Relaxed structures: F-43m SiC(111)B on Pmc21 AlGaN2(010) [wurtzite (10-10)]

4 cells of SiC(111)B on 2 of AlGaN2(010), with [10-1] along [10-1]; the film is strained by +2.1% and −4.5% in the plane and +0.4% along its normal. The learned potential PET-MAD placed the film on the substrate, for up to three pairs of terminations. DFT then relaxed up to 6 Å on each side of the interface, with the rest of the substrate held and the rest of the film rigid, and the same atoms of each slab alone.

The interface (16 Al, 36 C, 16 Ga, 32 N and 36 Si atoms), relaxed in r2SCAN+rVV10:
136
Lattice="3.1415 5.0877 0 -3.1415 5.0877 0 0 0 56" pbc="T T F"
N 0 1.965 6.665
N 0 7.053 6.665
Ga 0 0.17 6.879
Ga 0 5.258 6.879
Al -1.57 7.619 7.428
Al 1.572 7.619 7.428
N -1.57 4.422 7.534
N 1.571 4.422 7.534
N -1.571 6.983 9.269
N 1.57 6.983 9.269
Al -1.571 5.1 9.353
Al 1.571 5.1 9.353
Ga -0.001 2.53 10.197
N 0 4.499 10.179
Ga -0.001 7.618 10.197
N 0 9.587 10.179
Ga 0 0.002 12.037
Ga 0 5.09 12.037
N 0 1.963 12.066
N 0 7.051 12.066
Al -1.571 2.544 12.938
Al 1.571 2.544 12.938
N -1.571 4.433 12.975
N 1.571 4.433 12.975
Al -1.571 5.088 14.74
Al 1.571 5.088 14.74
N -1.571 6.976 14.703
N 1.571 6.976 14.703
Ga 0 2.546 15.641
N 0 4.507 15.612
Ga 0 7.634 15.641
N 0 9.595 15.612
Ga 0 0.002 17.472
N 0 1.963 17.501
Ga 0 5.09 17.472
N 0 7.051 17.501
Al -1.571 2.544 18.373
Al 1.571 2.544 18.373
N -1.571 4.433 18.41
N 1.571 4.433 18.41
N -1.571 6.976 20.138
N 1.571 6.976 20.138
Al -1.571 5.088 20.175
Al 1.571 5.088 20.175
N 0 4.507 21.047
N 0 9.595 21.047
Ga 0 2.546 21.076
Ga 0 7.634 21.076
N 0 1.956 22.943
Ga 0 5.104 22.886
Ga 0 10.172 22.888
N 0 7.06 22.959
Al -1.558 2.552 23.831
Al 1.558 2.552 23.831
N -1.56 4.439 23.787
N 1.56 4.439 23.787
Al -1.632 5.071 25.544
Al 1.633 5.071 25.544
N -1.595 6.973 25.638
N 1.595 6.973 25.638
N 0 4.509 26.336
N 0 9.564 26.346
Ga 0 7.72 26.469
Ga 0 2.404 26.707
Si 0.001 5.167 27.885
C 0.001 7.035 28.67
C 0.001 2.055 28.816
C -1.45 4.603 28.949
C 1.452 4.603 28.948
Si 0.001 8.876 29.265
Si -1.609 6.339 29.508
Si 1.611 6.339 29.507
Si 0.001 3.677 29.699
C 0.001 8.896 31.28
C -1.564 6.376 31.385
C 1.566 6.376 31.384
C 0.001 3.783 31.505
Si 0.001 0.448 31.994
Si -1.597 3.003 32.038
Si 1.6 3.004 32.038
Si 0.001 5.547 32.029
C 0.001 0.49 33.906
C -1.569 3.034 33.906
C 1.572 3.034 33.906
C 0.001 5.578 33.906
Si 0.001 2.213 34.546
Si -1.57 4.757 34.546
Si 1.572 4.757 34.546
Si 0.001 7.301 34.546
C 0.001 2.186 36.426
C -1.569 4.73 36.426
C 1.572 4.73 36.426
C 0.001 7.274 36.426
Si 0.001 3.909 37.066
Si -1.57 6.453 37.066
Si 1.572 6.453 37.066
Si 0.001 8.997 37.066
C 0.001 3.882 38.947
C -1.569 6.426 38.947
C 1.572 6.426 38.947
C 0.001 8.97 38.947
Si 0.001 0.517 39.587
Si -1.57 3.061 39.587
Si 1.572 3.061 39.587
Si 0.001 5.605 39.587
C 0.001 0.49 41.467
C -1.569 3.034 41.467
C 1.572 3.034 41.467
C 0.001 5.578 41.467
Si 0.001 2.213 42.107
Si -1.57 4.757 42.107
Si 1.572 4.757 42.107
Si 0.001 7.301 42.107
C 0.001 2.186 43.988
C -1.569 4.73 43.988
C 1.572 4.73 43.988
C 0.001 7.274 43.988
Si 0.001 3.909 44.628
Si -1.57 6.453 44.628
Si 1.572 6.453 44.628
Si 0.001 8.997 44.628
C 0.002 3.942 46.508
C -1.567 6.487 46.519
C 1.569 6.486 46.519
C 0.001 9.024 46.52
Si 0.001 0.586 47.081
Si -1.579 3.125 47.167
Si 1.582 3.126 47.17
Si 0.001 5.681 47.161
C -1.55 3.161 49.042
C 1.558 3.16 49.048
C 0.001 0.629 49.08
C 0.001 5.712 49.051
Si 0.002 2.412 49.332
Si 1.541 4.882 49.348
Si -1.54 4.882 49.351

The strained slab of F-43m SiC(111)B alone (36 C and 36 Si atoms), relaxed in r2SCAN+rVV10:
72
Lattice="3.1415 5.0877 0 -3.1415 5.0877 0 0 0 34.56" pbc="T T F"
Si 0.003 5.442 6.622
C -1.458 4.625 7.491
C 1.465 4.625 7.491
C 0.003 7.064 7.506
C 0.003 2.003 7.575
Si 0.003 8.876 7.884
Si 0.003 3.638 8.224
Si -1.654 6.355 8.202
Si 1.66 6.355 8.202
C 0.003 8.905 9.903
C 0.003 3.804 10.075
C -1.553 6.343 10.068
C 1.559 6.343 10.068
Si 0.003 0.439 10.65
Si -1.585 2.999 10.652
Si 1.592 2.999 10.652
Si 0.003 5.532 10.681
C 0.003 0.481 12.543
C -1.567 3.025 12.543
C 1.574 3.025 12.543
C 0.003 5.568 12.543
Si 0.003 2.204 13.183
Si -1.568 4.748 13.183
Si 1.574 4.748 13.183
Si 0.003 7.292 13.183
C 0.003 2.177 15.064
C -1.567 4.72 15.064
C 1.574 4.72 15.064
C 0.003 7.264 15.064
Si 0.003 3.9 15.704
Si -1.568 6.444 15.704
Si 1.574 6.443 15.704
Si 0.003 8.987 15.704
C 0.003 3.872 17.584
C -1.568 6.416 17.584
C 1.574 6.416 17.584
C 0.003 8.96 17.584
Si 0.003 0.508 18.224
Si -1.568 3.052 18.224
Si 1.574 3.052 18.224
Si 0.003 5.596 18.224
C 0.003 0.481 20.105
C -1.567 3.025 20.105
C 1.574 3.025 20.105
C 0.003 5.568 20.105
Si 0.003 2.204 20.744
Si -1.568 4.748 20.744
Si 1.574 4.748 20.744
Si 0.003 7.292 20.744
C 0.003 2.177 22.625
C -1.567 4.72 22.625
C 1.574 4.72 22.625
C 0.003 7.264 22.625
Si 0.003 3.9 23.265
Si -1.568 6.444 23.265
Si 1.574 6.443 23.265
Si 0.003 8.987 23.265
C 0.004 3.933 25.145
C -1.565 6.478 25.157
C 1.571 6.476 25.156
C 0.003 9.014 25.157
Si 0.003 0.576 25.718
Si -1.577 3.116 25.804
Si 1.584 3.116 25.808
Si 0.003 5.671 25.798
C 0.003 0.619 27.717
C -1.549 3.152 27.68
C 1.56 3.15 27.685
C 0.003 5.702 27.689
Si 0.004 2.403 27.97
Si -1.538 4.872 27.988
Si 1.543 4.873 27.985

The interface (16 Al, 36 C, 16 Ga, 32 N and 36 Si atoms), relaxed in r2SCAN+rVV10:
136
Lattice="3.1415 5.0877 0 -3.1415 5.0877 0 0 0 57.6" pbc="T T F"
N 0 1.965 7.217
N 0 7.053 7.217
Ga 0 0.17 7.431
Ga 0 5.258 7.431
Al -1.57 7.619 7.979
Al 1.572 7.619 7.979
N -1.57 4.422 8.086
N 1.571 4.422 8.086
N -1.571 6.983 9.821
N 1.57 6.983 9.821
Al -1.571 5.1 9.905
Al 1.571 5.1 9.905
Ga -0.001 2.53 10.749
N 0 4.499 10.73
Ga -0.001 7.618 10.749
N 0 9.587 10.73
Ga 0 0.002 12.588
N 0 1.963 12.617
Ga 0 5.09 12.588
N 0 7.051 12.617
Al -1.571 2.544 13.489
Al 1.571 2.544 13.489
N -1.571 4.433 13.527
N 1.571 4.433 13.527
Al -1.571 5.088 15.292
Al 1.571 5.088 15.292
N -1.571 6.976 15.255
N 1.571 6.976 15.255
Ga 0 2.546 16.193
N 0 4.507 16.164
Ga 0 7.634 16.193
N 0 9.595 16.164
Ga 0 0.002 18.023
Ga 0 5.09 18.023
N 0 1.963 18.053
N 0 7.051 18.053
Al -1.571 2.544 18.924
Al 1.571 2.544 18.924
N -1.571 4.433 18.962
N 1.571 4.433 18.962
Al -1.571 5.088 20.727
Al 1.571 5.088 20.727
N -1.571 6.976 20.69
N 1.571 6.976 20.69
Ga 0 2.546 21.628
N 0 4.507 21.599
Ga 0 7.634 21.628
N 0 9.595 21.599
N 0.016 1.961 23.468
Ga -0.022 5.083 23.473
Ga 3.138 5.091 23.476
N 0.021 7.041 23.453
Al -1.558 2.55 24.321
Al -1.539 7.616 24.321
N 1.556 4.42 24.396
N -1.596 4.435 24.473
N -1.454 6.932 26.046
N 1.613 6.969 26.044
Al 1.485 5.096 26.158
Al -1.579 5.073 26.311
Ga 0.091 2.466 26.917
Ga 0.076 7.627 27.02
N 0.004 4.439 27.147
N -0.172 9.646 27.164
C 2.368 4.777 28.654
C 0.527 2.245 28.829
C 0.527 7.279 28.909
Si 0.604 4.073 29.032
Si 2.151 6.509 29.411
Si -1.091 6.482 29.518
Si 0.606 9.056 29.556
C 0.559 4.084 31.161
C 2.13 6.549 31.299
C -1.051 6.563 31.358
C 0.558 9.107 31.375
Si -0.977 3.217 31.9
Si 0.55 5.761 31.929
Si -1.054 8.319 31.905
Si -2.605 5.753 31.986
C -1.006 3.252 33.796
C -2.597 5.792 33.842
C 0.549 5.794 33.813
C -1.034 8.344 33.802
Si 0.549 2.439 34.45
Si -1.022 4.983 34.45
Si 2.119 4.983 34.45
Si 0.549 7.527 34.45
C 0.549 2.412 36.33
C -1.022 4.956 36.33
C 2.12 4.956 36.33
C 0.549 7.5 36.33
Si 0.549 4.135 36.97
Si -1.022 6.679 36.97
Si 2.119 6.679 36.97
Si 0.549 9.223 36.97
C 0.549 4.108 38.851
C -1.022 6.652 38.851
C 2.12 6.652 38.851
C 0.549 9.196 38.851
Si -1.022 3.287 39.49
Si -2.593 5.831 39.49
Si 0.549 5.831 39.49
Si -1.022 8.375 39.49
C -1.022 3.26 41.371
C -2.593 5.804 41.371
C 0.549 5.804 41.371
C -1.022 8.348 41.371
Si 0.549 2.439 42.011
Si -1.022 4.983 42.011
Si 2.119 4.983 42.011
Si 0.549 7.527 42.011
C 0.549 2.412 43.892
C -1.022 4.956 43.892
C 2.12 4.956 43.892
C 0.549 7.5 43.892
Si 0.549 4.135 44.532
Si -1.022 6.679 44.532
Si 2.119 6.679 44.532
Si 0.549 9.223 44.532
C -1.006 6.718 46.413
C 2.103 6.718 46.412
C 0.549 9.235 46.415
C 0.549 4.163 46.458
Si -2.593 5.898 46.921
Si -1.03 3.351 47.077
Si 0.549 5.902 47.078
Si -1.015 8.438 47.078
C -2.594 5.955 48.694
C -1.044 3.38 49.036
C 0.548 5.937 49.049
C -1.001 8.468 49.04
Si 0.547 2.534 49.513
Si -1.091 5.151 49.507
Si 2.187 5.152 49.51
Si 0.549 7.653 49.776
C -2.592 5.936 50.408

The strained slab of F-43m SiC(111)B alone (36 C and 36 Si atoms), relaxed in r2SCAN+rVV10:
72
Lattice="3.1415 5.0877 0 -3.1415 5.0877 0 0 0 34.56" pbc="T T F"
C 0.528 2.238 6.528
C 2.128 4.865 6.464
C 0.587 7.326 6.529
Si 0.767 3.913 7.04
Si -1.014 6.694 7.026
Si 0.348 9.001 7.04
Si 2.128 6.543 7.071
C 0.535 4.051 8.928
C -1.013 6.561 8.941
C 0.58 9.139 8.928
C 2.128 6.58 8.987
Si -1.013 8.314 9.545
Si -1.013 3.217 9.568
Si -2.593 5.777 9.574
Si 0.567 5.777 9.574
C -1.013 8.346 11.443
C -1.013 3.261 11.459
C -2.579 5.798 11.464
C 0.554 5.798 11.464
Si 0.558 2.445 12.086
Si -1.013 4.989 12.086
Si 2.128 4.989 12.086
Si 0.558 7.533 12.086
C 0.558 2.418 13.967
C -1.013 4.962 13.967
C 2.129 4.962 13.967
C 0.558 7.506 13.967
Si 0.558 4.141 14.607
Si -1.013 6.685 14.607
Si 2.128 6.685 14.607
Si 0.558 9.229 14.607
C 0.558 4.114 16.487
C -1.013 6.658 16.487
C 2.129 6.658 16.487
C 0.558 9.202 16.487
Si -1.013 3.293 17.127
Si -2.584 5.837 17.127
Si 0.558 5.837 17.127
Si -1.013 8.381 17.127
C -1.013 3.266 19.008
C -2.583 5.81 19.008
C 0.558 5.81 19.008
C -1.013 8.354 19.008
Si 0.558 2.445 19.648
Si -1.013 4.989 19.648
Si 2.128 4.989 19.648
Si 0.558 7.533 19.648
C 0.558 2.418 21.528
C -1.013 4.962 21.528
C 2.129 4.962 21.528
C 0.558 7.506 21.528
Si 0.558 4.141 22.168
Si -1.013 6.685 22.168
Si 2.128 6.685 22.168
Si 0.558 9.229 22.168
C -0.996 6.724 24.049
C 2.112 6.724 24.049
C 0.558 4.17 24.095
C 0.558 9.241 24.052
Si -2.584 5.904 24.558
Si -1.02 3.357 24.713
Si 0.558 5.908 24.715
Si -1.006 8.444 24.715
C -2.585 5.962 26.331
C -1.035 3.386 26.673
C 0.558 5.943 26.685
C -0.992 8.474 26.677
Si 0.557 2.54 27.15
Si -1.082 5.157 27.143
Si 2.196 5.158 27.146
Si 0.559 7.659 27.412
C -2.583 5.942 28.045
